Relaxed point defects in Na3ErV2O8 (P21/c)

Each is one defect in a periodic cell, named by the atoms that it adds and removes. Nearby atoms may have rearranged, and its site needn't be the most stable one. Unless it was free, the lattice is the bulk crystal's, which may come from another functional.

V in place of one O atom (Er8Na24O63V17, charge -1), loosely relaxed in r2SCAN:
112
Lattice="0.3869 9.7011 7.142 -0.3869 9.7011 -7.142 -10.543 0 7.1592" pbc="T T T"
O -0.681 8.303 -5.308
O -1.962 10.956 -3.794
Er -5.614 9.705 -3.549
O -3.81 8.41 -3.41
Na -0.494 5.851 -2.437
O -1.213 8.177 -2.28
V -2.911 7.888 -2.023
O -3.242 6.184 -1.77
O -5.21 11.085 -1.827
Na -2.709 11.07 -1.518
O -1.644 13.273 -1.48
O -1.607 3.539 -1.338
O -3.471 8.786 -0.718
O -4.575 13.371 -0.254
Er -2.659 4.934 0.024
O -0.917 6.357 -0.032
Er -2.705 14.59 -0.04
O -0.879 15.899 0.001
Na -10.884 9.729 0.085
Na -5.367 9.776 0.07
O -6.421 6.079 0.339
O -1.912 0.966 0.642
O -1.958 10.766 0.638
O -7.331 10.708 0.675
O -3.794 6.209 1.438
Na -2.745 8.43 1.447
O -3.801 15.924 1.373
Na -8.124 8.275 1.452
V -0.063 16.314 1.463
Na -2.718 18.102 1.455
V -5.483 16.355 1.622
O -2.286 3.496 1.723
V -5.471 6.632 1.677
V -0.101 6.726 1.653
O -2.447 13.228 1.727
O -7.784 13.208 1.813
O -5.71 8.356 1.868
O -0.442 8.465 1.894
V -2.498 1.782 1.981
Na -5.199 3.514 2.037
V -7.986 11.468 2.018
V -2.584 11.514 1.995
Na -5.291 13.127 2.007
O -4.174 1.351 2.183
O -9.649 10.978 2.171
O -4.242 10.998 2.155
Na 0.055 13.153 2.205
O -0.81 15.382 2.649
O -0.181 5.509 2.866
O -6.025 15.554 2.991
O -6.06 5.877 3.054
Na -2.914 14.831 3.322
O -7.084 10.996 3.412
O -1.617 11.054 3.358
Er -10.692 9.632 3.618
Er -5.289 9.68 3.635
Er 0.165 9.683 3.598
Na -2.296 4.747 3.65
O -8.827 8.43 3.656
Na -7.89 4.743 3.763
O -3.429 8.467 3.775
Na -7.715 14.299 3.832
O -4.376 3.872 4.17
O -4.555 13.558 4.165
O -9.899 3.84 4.269
O -9.709 13.481 4.398
O -0.863 8.327 4.991
Na -10.559 15.908 4.958
O -6.313 18.083 5.015
Na -5.182 6.262 5.147
V -7.997 7.925 5.089
V -2.542 7.926 5.155
O -6.289 8.432 5.161
Na -5.284 15.948 5.207
V -7.983 17.619 5.193
O -4.796 11.075 5.339
O -2.823 6.212 5.372
O -10.379 11.018 5.368
V -5.047 3.111 5.496
O -8.163 15.9 5.469
V -10.505 3.024 5.614
O -6.735 3.591 5.641
O -8.53 6.149 5.571
V -10.516 12.736 5.646
V -5.066 12.785 5.556
Na -7.809 1.34 5.685
Na -7.852 10.993 5.675
Na -2.381 11.116 5.681
O -6.753 13.192 5.789
O -3.158 8.741 6.482
O -8.913 8.754 6.477
O -8.601 18.44 6.515
V -9.703 7.086 6.813
O -4.112 13.368 6.872
O -9.563 3.448 6.998
Na -5.168 9.596 7.06
O -9.677 13.175 7.107
Er -7.797 4.763 7.168
Er -7.848 14.498 7.219
O -6.08 6.152 7.428
Na -10.393 10.104 7.477
O -7.043 10.639 7.823
O -8.93 15.881 8.55
Na -7.72 8.443 8.712
O -7.3 13.187 8.943
O -5.321 8.373 8.998
V -7.6 11.477 9.17
Na -10.258 3.423 9.317
O -9.282 11.053 9.365
O -6.706 10.92 10.537
O -8.54 8.387 10.96
O -9.934 11.011 12.498

V in place of one O atom (Er8Na24O63V17, charge +2, atomic moments summing to 4.3 μB), loosely relaxed in r2SCAN:
112
Lattice="0.3869 9.7011 7.142 -0.3869 9.7011 -7.142 -10.543 0 7.1592" pbc="T T T"
O -0.468 8.388 -5.246
O -3.703 8.322 -3.643
Er -5.503 9.662 -3.587
O -2.065 11.113 -3.623
Er -0.247 9.785 -3.477
V -2.995 7.964 -2.115
O -1.339 8.45 -2.095
O -5.411 11.048 -1.829
O -3.227 6.28 -1.715
O -1.605 3.463 -1.353
Na -2.858 11.097 -1.35
O -1.684 13.142 -1.235
O -3.881 8.924 -1.05
Na -6.006 9.373 -0.297
O -4.517 13.205 -0.174
O -0.72 5.982 -0.087
Er -2.63 4.904 -0.039
O -6.159 6.121 0.247
Er -2.72 14.502 0.178
O -0.981 16.002 0.165
Na -10.535 10.065 0.285
O -7.559 10.675 0.599
O -1.751 0.986 0.797
O -1.967 10.693 0.765
Na -3.533 9.056 1.055
Na -2.562 18.056 1.324
O -3.502 6.562 1.409
O -3.791 15.835 1.52
V 0.017 16.386 1.541
V -5.303 6.692 1.617
V -5.459 16.312 1.639
Na -8.243 8.31 1.706
O -2.218 3.575 1.772
O -0.508 8.304 1.815
O -5.735 8.368 1.845
O -7.686 13.157 1.812
O -2.276 13.176 1.903
V -2.467 1.847 2.041
V -8.02 11.46 1.995
O -4.141 1.373 2.13
Na -5.239 3.451 2.088
V -2.526 11.469 2.149
Na -5.301 13.121 2.161
O -4.18 10.966 2.334
O -9.704 11.117 2.259
V -2.015 7.37 2.638
O -0.633 15.522 2.816
O -5.864 5.798 2.908
O -6.135 15.551 2.96
O -7.099 10.833 3.32
O -1.64 10.879 3.503
Na -8.152 14.654 3.504
Na -2.64 14.752 3.509
Na -7.793 4.654 3.704
O -3.6 8.097 3.714
Er -5.328 9.652 3.736
Na -2.252 4.329 3.97
O -4.386 3.784 4.227
O -9.877 3.858 4.243
O -9.039 8.486 4.154
O -4.416 13.6 4.245
O -10.245 13.831 4.195
O -1.024 7.894 4.436
Na -10.621 6.224 4.844
O -6.311 18.032 4.901
Na -5.367 6.13 5.132
Na -5.265 15.846 5.054
V -2.641 7.714 5.178
Na -10.494 15.985 5.243
V -7.968 17.586 5.162
O -6.486 8.526 5.307
O -4.812 11.079 5.346
O -10.169 11.197 5.329
O -8.138 6.14 5.411
Na -7.786 1.44 5.512
V -8.111 7.867 5.478
Na -7.764 11.188 5.526
O -8.13 15.878 5.457
V -10.492 3.012 5.554
V -5.062 3.057 5.571
O -2.965 6.073 5.566
V -4.999 12.803 5.589
V -10.551 12.885 5.568
O -6.72 3.585 5.659
Na -2.332 11.08 5.805
O -6.673 13.242 5.768
O -3.027 8.839 6.361
O -8.536 18.38 6.518
O -9.501 3.383 6.915
O -9.601 13.461 6.881
O -9.037 8.155 6.992
O -4.082 13.326 6.959
Er -7.76 4.768 7.212
Na -5.09 9.698 7.156
Er -7.687 14.566 7.214
Na -10.439 10.005 7.324
O -5.978 6.098 7.402
O -7.171 10.574 7.657
V -10.179 6.979 8.004
O -8.861 15.903 8.532
O -8.97 5.881 8.704
Na -7.568 8.351 8.841
O -7.335 13.105 8.881
O -5.268 8.338 8.969
V -7.643 11.385 9.044
Na -10.267 3.656 9.085
O -9.336 10.983 9.286
Na -10.337 13.252 9.282
O -6.7 10.761 10.338
Er -10.348 9.653 10.732
O -8.587 8.318 10.958
O -9.907 10.982 12.431

V in place of one O atom (Er8Na24O63V17, charge +4, atomic moments summing to 2.7 μB), loosely relaxed in r2SCAN:
112
Lattice="0.3869 9.7011 7.142 -0.3869 9.7011 -7.142 -10.543 0 7.1592" pbc="T T T"
O -0.458 8.453 -5.195
O -2.019 11.007 -3.771
O -3.87 8.255 -3.54
O -1.294 8.412 -2.239
V -2.947 7.906 -2.107
Na -0.155 6.406 -1.863
O -5.25 11.153 -1.906
O -3.027 6.207 -1.743
O -1.756 3.482 -1.373
Na -2.821 11.012 -1.375
O -1.784 13.274 -1.331
O -3.668 8.781 -0.872
O -8.929 8.726 -0.539
Na -5.685 9.475 -0.176
O -0.464 16.331 -0.113
Er -2.825 4.838 0.046
O -6.349 6.256 0.007
O -4.904 13.179 0.093
Na -10.794 9.92 0.174
O -1.067 6.261 0.428
Er -1.823 14.689 0.407
O -7.351 10.764 0.603
O -1.922 10.544 0.69
O -3.718 15.683 1.123
Na -2.745 8.362 1.166
O -3.844 6.285 1.329
V -5.522 6.645 1.464
V -5.349 16.325 1.516
O -9.068 6.298 1.552
Na -2.442 18.029 1.562
O -2.191 3.476 1.715
Na -8.139 8.494 1.653
O -7.819 13.262 1.747
V -0.188 6.738 1.791
O -2.1 13.092 1.814
O -5.788 8.323 1.902
O -0.147 8.429 1.876
V -7.971 11.535 1.944
V -2.534 1.774 1.973
V -2.477 11.401 2.018
O -9.639 11.057 2.135
Na -5.44 3.468 2.169
O -4.163 11.077 2.209
O -4.21 1.496 2.276
Na -5.277 13.138 2.325
O -0.794 15.443 2.289
O -6.176 5.644 2.649
O -6.057 15.503 2.767
O -1.167 6.344 3.28
O -7.041 11.046 3.319
O -1.642 10.87 3.426
Na -8.177 5.036 3.496
Er -5.256 9.766 3.546
Er -10.686 9.834 3.695
Na -7.892 14.387 3.737
Na -2.356 4.363 3.849
O -3.548 8.215 3.771
Na -2.259 14.283 3.797
O -8.895 8.555 3.956
O -10.128 13.771 4.205
O -10.138 4.154 4.264
V -2.188 7.435 4.433
O -4.42 13.684 4.38
Na -5.428 6.563 4.508
O -4.562 4.342 4.786
Na -10.331 16.034 4.899
Na -5.166 15.952 4.945
O -1.034 8.517 5.049
O -6.316 18.141 4.961
O -6.338 8.557 5.12
V -7.992 8.009 5.31
O -4.764 11.094 5.324
V -7.955 17.634 5.253
O -10.231 11.246 5.404
O -8.127 15.909 5.426
O -8.132 6.269 5.454
Na -7.893 1.284 5.607
V -10.601 3.221 5.579
Na -2.338 11.019 5.631
Na -7.803 11.1 5.569
V -5.076 12.795 5.64
V -10.626 12.932 5.574
V -5.317 3.036 5.732
O -2.795 6.283 5.668
O -6.779 13.204 5.745
O -6.983 3.405 5.809
V -4.137 5.207 6.499
O -8.652 8.671 6.688
O -9.748 3.826 6.952
Na -5.299 9.63 6.986
O -9.901 13.665 6.975
O -5.754 6.087 7.128
O -4.265 13.292 7.08
Er -7.894 4.915 7.212
Er -7.727 14.618 7.189
Na -10.344 9.993 7.365
O -7.068 10.71 7.721
O -1.685 10.507 7.806
V -10.317 16.535 8.603
O -9.137 6.081 8.83
Na -7.924 8.344 8.843
O -5.184 8.323 8.842
O -7.54 13.177 8.9
V -7.641 11.452 9.096
Na -10.286 3.456 9.167
O -9.316 10.994 9.302
Na -10.188 13.157 9.309
O -6.697 10.899 10.432
Er -4.827 9.696 10.673
Er -10.303 9.805 10.859
O -8.607 8.382 11.079
O -9.842 11.221 12.486

V in place of one O atom (Er8Na24O63V17, charge +6, atomic moments summing to 0.9 μB), loosely relaxed in r2SCAN:
112
Lattice="0.3869 9.7011 7.142 -0.3869 9.7011 -7.142 -10.543 0 7.1592" pbc="T T T"
O -0.471 8.423 -5.306
O -2.155 10.814 -3.809
Er -5.598 9.807 -3.494
O -1.396 8.241 -2.438
V -3.015 7.756 -2.291
Na -0.107 6.373 -1.892
O -5.101 11.337 -1.895
O -3.082 6.176 -1.682
Na -2.713 10.99 -1.454
O -1.778 13.237 -1.368
O -1.728 3.508 -1.348
O -3.794 8.818 -1.259
O -8.957 8.748 -0.559
Na -5.672 9.475 -0.085
O -0.535 16.228 -0.131
Er -2.811 4.768 0.13
O -6.438 6.259 0.096
O -4.667 13.475 0.16
Na -10.607 10.127 0.267
O -1.074 6.274 0.445
Er -1.87 14.56 0.411
O -1.993 10.469 0.633
O -7.351 10.777 0.644
Na -2.689 8.286 0.872
O -3.68 15.911 1
O -3.851 6.318 1.256
V -5.533 6.618 1.505
O -9.136 6.239 1.551
Na -8.166 8.423 1.643
O -2.243 3.402 1.792
V -0.189 6.766 1.795
O -2.098 13 1.84
O -7.773 13.289 1.774
V -2.575 1.674 1.917
O -0.169 8.444 1.872
O -5.811 8.284 1.976
V -2.521 11.311 1.987
V -7.965 11.561 1.982
O -4.269 1.351 2.101
Na -5.488 3.406 2.122
O -9.644 11.085 2.175
O -4.22 11.052 2.162
V -4.811 16.695 2.177
Na -5.267 13.157 2.346
O -0.85 15.382 2.295
O -6.111 5.568 2.685
O -5.798 15.583 2.879
O -1.207 6.366 3.305
O -1.703 10.729 3.385
O -7.046 11.079 3.359
O -3.738 17.512 3.372
Na -8.187 5.09 3.482
Er -10.717 9.78 3.623
Er -5.297 9.782 3.579
O -3.57 8.143 3.81
Na -2.2 14.173 3.841
Na -7.838 14.378 3.765
Na -2.427 4.32 3.892
O -8.977 8.489 3.938
O -10.09 13.737 4.206
O -10.106 4.158 4.296
V -2.229 7.37 4.434
O -4.382 13.67 4.395
Na -5.565 6.642 4.482
O -4.578 4.53 4.909
Na -10.304 15.958 4.901
O -6.325 18.191 4.977
O -1.183 8.506 5.111
O -6.427 8.617 5.114
Na -5.275 15.875 5.156
V -7.967 17.651 5.247
V -8.058 8.03 5.32
O -4.751 11.089 5.341
O -10.321 11.184 5.355
O -8.099 15.922 5.432
O -8.172 6.285 5.497
Na -7.852 1.345 5.637
V -10.574 3.226 5.603
Na -7.793 11.056 5.621
Na -2.348 11.107 5.56
V -5.064 12.79 5.644
V -10.623 12.883 5.552
O -2.789 6.252 5.676
O -6.761 13.215 5.748
V -5.172 3.173 5.84
O -6.828 3.417 5.978
V -4.323 5.506 6.623
O -8.732 8.725 6.672
O -9.7 3.797 6.98
O -5.795 6.184 6.959
O -9.908 13.564 6.984
O -4.257 13.275 7.093
Na -5.129 9.892 7.241
Er -7.785 14.581 7.189
Er -7.905 4.967 7.264
Na -10.322 10.097 7.439
Na -1.669 8.308 7.47
O -1.622 10.553 7.695
O -7.103 10.703 7.802
V -10.381 16.471 8.595
Na -7.809 8.351 8.793
O -9.152 6.101 8.85
O -5.333 8.375 8.93
O -7.551 13.177 8.927
Na -10.3 3.462 9.193
V -7.641 11.466 9.174
Na -10.177 13.165 9.344
O -9.311 11.01 9.411
O -6.624 10.978 10.506
Er -10.304 9.789 10.896
O -8.627 8.354 11.063
O -9.845 11.227 12.489

V in place of one Na atom (Er8Na23O64V17, charge +4), loosely relaxed in r2SCAN:
112
Lattice="0.3869 9.7011 7.142 -0.3869 9.7011 -7.142 -10.543 0 7.1592" pbc="T T T"
O -0.613 8.539 -5.645
O -1.863 10.967 -3.831
Er -5.636 9.676 -3.553
O -3.859 8.379 -3.331
O -1.239 8.324 -2.204
Na -0.252 15.861 -2.131
Na -0.16 6.197 -2.047
V -2.924 7.912 -1.963
O -5.212 11.082 -1.88
O -3.183 6.207 -1.714
Na -2.75 11.088 -1.384
O -1.639 13.185 -1.41
O -1.647 3.427 -1.286
O -3.478 8.766 -0.646
O -9.371 8.862 -0.389
O -4.576 13.256 -0.213
Er -2.796 4.862 -0.018
Er -2.775 14.515 -0.038
Na -5.245 9.882 0.134
O -6.371 6.135 0.199
O -0.956 6.142 0.209
O -0.893 15.766 0.187
V -10.676 9.903 0.35
O -7.294 10.724 0.466
O -1.42 0.916 0.576
O -1.892 10.679 0.774
O -3.813 15.845 1.441
O -3.792 6.095 1.499
Na -2.702 8.304 1.497
V 0.012 16.378 1.478
Na -2.882 17.991 1.507
V -5.462 6.599 1.597
V -0.031 6.652 1.572
Na -7.969 8.146 1.575
O -9.8 10.792 1.6
V -5.485 16.31 1.614
O -2.257 3.4 1.724
O -7.791 13.122 1.718
O -2.312 13.218 1.748
O -5.632 8.327 1.818
V -7.992 11.429 1.778
V -2.348 1.711 1.935
O -0.235 8.371 1.869
O -3.945 1.141 2.072
Na -5.29 3.409 2.089
V -2.538 11.52 2.064
Na -5.225 13.237 2.112
Na 0.108 3.729 2.16
O -4.222 11.068 2.183
O -6.163 5.837 2.905
O -0.649 5.833 2.891
O -6.101 15.473 2.924
O -0.597 15.751 2.891
O -7.279 10.794 3.175
Na -2.654 14.786 3.399
Na -2.677 5.038 3.451
O -1.625 11.074 3.484
O -8.922 8.337 3.648
Er -5.252 9.666 3.56
Er 0.068 9.692 3.569
Na -7.908 4.625 3.716
Er -10.669 9.609 3.74
Na -7.951 14.493 3.667
O -3.41 8.48 3.813
O -4.458 3.921 4.209
O -9.906 13.597 4.237
O -9.907 3.57 4.346
O -4.381 13.588 4.254
Na -5.246 6.218 5.034
O -6.37 8.35 4.972
V -8.039 7.877 5.088
O -0.852 8.352 5.051
Na -5.276 15.919 5.07
V -2.54 7.967 5.218
O -6.524 18.226 5.156
O -10.242 11.045 5.273
O -4.984 11.072 5.266
V -8.147 17.732 5.325
Na -7.685 1.452 5.445
O -8.278 6.175 5.389
O -2.793 6.258 5.447
V -5.075 3.094 5.522
V -5.09 12.793 5.537
O -8.309 16.043 5.483
Na -7.8 11.091 5.629
V -10.513 12.768 5.559
O -6.759 13.312 5.621
O -6.755 3.555 5.692
Na -2.529 11.08 5.674
V -10.55 2.976 5.761
O -8.718 8.716 6.355
O -3.135 8.836 6.525
O -9.613 13.249 6.943
Na -5.252 9.509 6.994
O -4.189 13.215 6.958
O -9.671 3.637 7.06
Er -7.786 4.913 7.143
Na -10.475 9.812 7.249
Er -7.776 14.505 7.16
O -5.993 6.161 7.347
O -7.098 10.594 7.752
O -8.897 15.913 8.489
O -8.902 6.199 8.563
Na -7.821 8.339 8.561
O -7.389 13.158 8.848
O -5.314 8.322 9.023
V -7.616 11.444 9.094
Na -10.393 13.112 9.271
O -9.268 11.006 9.419
O -6.583 11.004 10.408
O -8.577 8.543 11.095
O -9.86 10.837 12.984

V in place of one Na atom (Er8Na23O64V17, charge +3, atomic moments summing to 0.9 μB), loosely relaxed in r2SCAN:
112
Lattice="0.3869 9.7011 7.142 -0.3869 9.7011 -7.142 -10.543 0 7.1592" pbc="T T T"
O -0.627 8.513 -5.545
O -1.875 10.988 -3.825
Er -5.637 9.678 -3.56
O -3.862 8.373 -3.35
O -1.242 8.316 -2.235
Na -0.16 6.19 -2.065
Na -0.205 15.89 -2.135
V -2.921 7.905 -1.984
O -5.202 11.081 -1.884
O -3.183 6.203 -1.724
Na -2.735 11.074 -1.431
O -1.637 13.173 -1.399
O -1.653 3.446 -1.304
O -3.471 8.762 -0.664
O -9.302 8.838 -0.419
O -4.574 13.272 -0.225
Er -2.78 4.864 -0.015
Er -2.76 14.523 -0.039
Na -5.262 9.842 0.099
O -6.371 6.118 0.218
O -0.959 6.175 0.21
O -0.903 15.798 0.177
V -10.68 9.9 0.34
O -7.264 10.755 0.476
O -1.51 0.882 0.587
O -1.892 10.682 0.749
O -3.803 15.859 1.434
O -3.792 6.106 1.496
Na -2.681 8.316 1.482
V 0 16.383 1.494
Na -2.838 18.024 1.47
V -5.464 6.601 1.607
V -0.029 6.663 1.581
Na -8.013 8.163 1.564
O -9.759 10.761 1.632
V -5.477 16.313 1.615
O -2.265 3.403 1.697
O -7.807 13.127 1.74
O -2.319 13.213 1.745
O -5.655 8.329 1.814
V -7.992 11.425 1.79
V -2.362 1.704 1.924
O -0.222 8.378 1.895
V -2.538 11.512 2.048
O -3.974 1.153 2.073
Na -5.271 3.383 2.062
Na -5.248 13.213 2.087
Na 0.103 3.696 2.16
O -4.22 11.053 2.17
O -6.148 5.845 2.926
O -0.649 5.828 2.891
O -6.081 15.487 2.938
O -0.606 15.688 2.882
O -7.259 10.802 3.188
Na -2.684 5.023 3.435
Na -2.674 14.78 3.398
O -1.633 11.054 3.466
Er -5.254 9.663 3.556
Er 0.097 9.712 3.617
Na -7.895 4.631 3.726
O -8.912 8.35 3.696
Er -10.681 9.61 3.68
Na -7.927 14.487 3.689
O -3.425 8.453 3.781
O -4.475 3.914 4.198
O -4.41 13.583 4.23
O -9.902 3.606 4.344
O -9.908 13.618 4.25
O -0.871 8.342 5.04
O -6.357 8.356 4.993
Na -5.253 6.208 5.061
V -8.027 7.88 5.122
Na -5.288 15.956 5.091
O -6.488 18.221 5.148
V -2.557 7.952 5.191
O -10.234 11.049 5.252
O -4.978 11.073 5.264
V -8.123 17.732 5.328
O -8.264 6.173 5.403
O -2.821 6.245 5.437
Na -7.715 1.433 5.476
V -5.077 3.09 5.521
V -5.095 12.795 5.527
O -8.281 16.031 5.49
Na -7.798 11.08 5.614
V -10.509 12.764 5.561
O -6.766 13.304 5.631
V -10.554 2.987 5.748
O -6.758 3.545 5.702
Na -2.497 11.073 5.702
O -8.69 8.704 6.41
O -3.167 8.824 6.488
O -4.187 13.233 6.936
Na -5.251 9.529 7.005
O -9.613 13.234 6.954
O -9.671 3.625 7.064
Er -7.8 4.898 7.156
Er -7.793 14.516 7.163
Na -10.435 9.851 7.278
O -5.991 6.134 7.364
O -7.094 10.617 7.76
O -8.905 15.91 8.501
O -8.902 6.207 8.563
Na -7.82 8.336 8.615
O -7.382 13.17 8.863
O -5.326 8.325 9.013
V -7.622 11.458 9.104
Na -10.396 13.163 9.294
O -9.279 11.021 9.41
O -6.608 10.995 10.426
O -8.563 8.527 11.085
O -9.911 10.869 12.914

V in place of one Er atom (Er7Na24O64V17, charge +2), relaxed in r2SCAN:
112
Lattice="0.3869 9.7011 7.142 -0.3869 9.7011 -7.142 -10.543 0 7.1592" pbc="T T T"
O -0.512 8.516 -5.089
O -1.732 10.71 -3.938
O -3.88 8.37 -3.38
O -1.191 8.56 -2.466
V -2.858 7.963 -2.079
Na -0.181 6.163 -2.031
Na -0.221 15.944 -2.037
O -5.242 11.069 -1.818
O -2.991 6.271 -1.734
O -1.687 3.517 -1.456
O -1.625 13.187 -1.45
Na -2.778 11.054 -1.448
O -3.417 8.799 -0.752
O -4.543 13.29 -0.2
Er -2.709 4.827 0.009
Na -5.469 9.686 -0.003
Er -2.725 14.553 0.002
O -6.384 6.105 0.215
O -0.888 6.1 0.243
O -0.961 16.007 0.331
O -1.883 10.674 0.642
O -7.507 10.598 0.758
O -3.787 6.152 1.419
Na -2.666 8.319 1.438
O -3.842 15.861 1.375
Na -8.156 8.339 1.464
Na -2.796 17.974 1.476
V -5.466 6.606 1.592
V 0.01 6.623 1.623
V -5.507 16.315 1.553
O -2.188 3.396 1.739
O -7.936 13.128 1.745
O -2.236 13.204 1.719
V 0.002 16.446 1.691
O -5.686 8.327 1.829
O -0.243 8.333 1.85
V -2.433 1.69 1.951
V -2.509 11.491 1.962
Na -5.304 3.431 2.112
O -4.193 11.06 2.127
V -8.068 11.434 2.086
Na -5.284 13.206 2.167
O -4.079 1.297 2.273
O -9.737 10.84 2.471
O -6.133 15.453 2.847
O -6.08 5.808 2.925
O -0.589 5.801 2.952
O -0.629 15.648 3
O -7.05 11.024 3.391
O -1.624 10.983 3.35
Na -2.605 4.933 3.484
Er -5.216 9.711 3.545
Na -8.129 14.669 3.494
V -10.734 9.701 3.584
Er 0.194 9.699 3.571
Na -7.937 4.766 3.671
Na -2.411 14.43 3.663
O -3.431 8.414 3.767
O -9.197 8.69 3.948
O -9.951 3.896 4.203
O -4.458 3.887 4.232
O -9.913 13.454 4.155
O -4.407 13.647 4.308
O -6.464 8.4 4.879
Na -5.238 6.266 5.046
Na -5.254 15.896 4.988
O -6.346 18.045 5.035
O -0.868 8.419 5.052
O -10.413 10.881 5.098
V -2.537 7.923 5.164
V -8.109 8.008 5.204
V -8.03 17.61 5.197
O -4.831 11.073 5.292
O -2.709 6.202 5.395
O -8.357 6.302 5.416
O -8.302 15.896 5.436
V -10.551 3.074 5.532
V -10.543 12.652 5.462
V -5.074 3.09 5.564
Na -2.398 11.09 5.589
V -5.035 12.785 5.601
Na -7.87 1.381 5.71
O -6.753 3.546 5.735
Na -7.742 11.124 5.676
O -6.7 13.24 5.776
O -3.218 8.686 6.483
O -8.658 18.422 6.518
O -8.556 8.792 6.593
O -9.58 13.086 6.823
O -9.654 3.598 6.911
Na 0.245 9.533 7.003
O -4.126 13.224 7.005
Er -7.833 4.87 7.145
Na -5.073 9.706 7.152
Er -7.817 14.544 7.152
O -6.03 6.173 7.291
Na -10.389 9.881 7.307
O -1.6 10.609 7.703
O -6.94 10.713 7.812
O -8.855 6.181 8.61
O -8.915 15.91 8.607
Na -7.758 8.309 8.708
O -7.444 13.197 8.902
O -5.326 8.325 9.003
V -7.619 11.477 9.131
Na -10.364 3.528 9.186
O -9.288 10.981 9.247
Na -10.321 13.158 9.193
O -6.724 10.984 10.528
Er -4.939 9.687 10.749
O -8.528 8.419 10.951
O -9.909 11.065 12.449

V in place of one Er atom (Er7Na24O64V17, charge +1, atomic moments summing to 0.9 μB), relaxed in r2SCAN:
112
Lattice="0.3869 9.7011 7.142 -0.3869 9.7011 -7.142 -10.543 0 7.1592" pbc="T T T"
O -0.531 8.453 -5.135
O -1.811 10.797 -3.893
V -0.193 9.699 -3.573
O -3.891 8.353 -3.385
O -1.2 8.557 -2.456
Na -0.165 6.233 -2.064
V -2.862 7.961 -2.081
Na -0.216 15.92 -2.037
O -5.236 11.069 -1.815
O -2.987 6.268 -1.733
O -1.694 3.512 -1.466
Na -2.698 11.044 -1.521
O -1.635 13.214 -1.434
O -3.428 8.797 -0.755
O -4.559 13.301 -0.189
Er -2.695 4.824 0.023
Na -5.472 9.687 -0.002
Er -2.721 14.558 0.009
O -6.368 6.096 0.202
O -0.873 6.11 0.229
O -0.959 15.972 0.303
O -1.893 10.672 0.637
O -7.501 10.602 0.765
O -3.783 6.164 1.41
Na -2.666 8.325 1.432
O -3.842 15.886 1.374
Na -8.232 8.356 1.539
Na -2.738 17.99 1.482
V -5.465 6.61 1.583
V 0.015 6.629 1.616
V -5.509 16.32 1.56
O -2.202 3.42 1.734
O -7.942 13.131 1.746
O -2.246 13.197 1.726
V 0.001 16.415 1.675
O -5.693 8.328 1.828
O -0.234 8.342 1.839
V -2.447 1.7 1.961
V -2.518 11.484 1.959
Na -5.29 3.433 2.109
O -4.2 11.052 2.124
V -8.067 11.437 2.092
Na -5.305 13.197 2.168
O -4.111 1.299 2.251
O -9.729 10.842 2.467
O -6.076 5.807 2.916
O -0.6 5.819 2.943
O -6.126 15.456 2.859
O -0.622 15.595 2.983
O -1.632 10.969 3.348
O -7.038 11.043 3.396
Na -2.58 4.894 3.507
Na -8.148 14.695 3.467
Na -7.961 4.807 3.644
Er -5.229 9.702 3.556
Na -2.393 14.404 3.689
O -3.432 8.414 3.767
O -9.118 8.602 3.904
O -9.94 3.879 4.212
O -4.463 3.889 4.24
O -9.919 13.504 4.173
O -4.416 13.644 4.295
O -6.432 8.397 4.901
Na -5.251 6.264 5.047
O -0.866 8.403 5.037
Na -5.236 15.902 4.985
O -6.339 18.052 5.037
O -10.396 10.944 5.147
V -2.537 7.916 5.162
V -8.095 7.997 5.192
V -8.021 17.617 5.199
O -4.807 11.07 5.292
O -2.725 6.198 5.391
O -8.34 6.277 5.42
O -8.292 15.903 5.429
V -10.557 3.069 5.539
V -10.542 12.683 5.48
V -5.075 3.087 5.573
Na -2.391 11.069 5.61
V -5.033 12.781 5.594
Na -7.874 1.375 5.72
O -6.757 3.533 5.745
Na -7.8 11.108 5.671
O -6.701 13.214 5.779
O -3.205 8.686 6.484
O -8.648 18.425 6.522
O -8.573 8.782 6.579
O -9.67 3.589 6.926
O -9.58 13.125 6.852
Na 0.255 9.529 7.033
O -4.123 13.238 6.991
Er -7.847 4.873 7.132
Er -7.819 14.542 7.146
Na -5.073 9.705 7.152
O -6.032 6.16 7.305
Na -10.403 9.878 7.27
O -1.582 10.617 7.716
O -6.949 10.713 7.811
O -8.848 6.185 8.621
O -8.906 15.884 8.591
Na -7.764 8.329 8.684
O -7.428 13.2 8.905
O -5.349 8.329 9.004
V -7.617 11.482 9.134
Na -10.377 3.464 9.22
Na -10.324 13.18 9.191
O -9.288 10.996 9.26
O -6.722 10.984 10.528
Er -10.348 9.7 10.729
Er -4.925 9.696 10.74
O -8.519 8.433 10.952
O -9.918 11.057 12.459
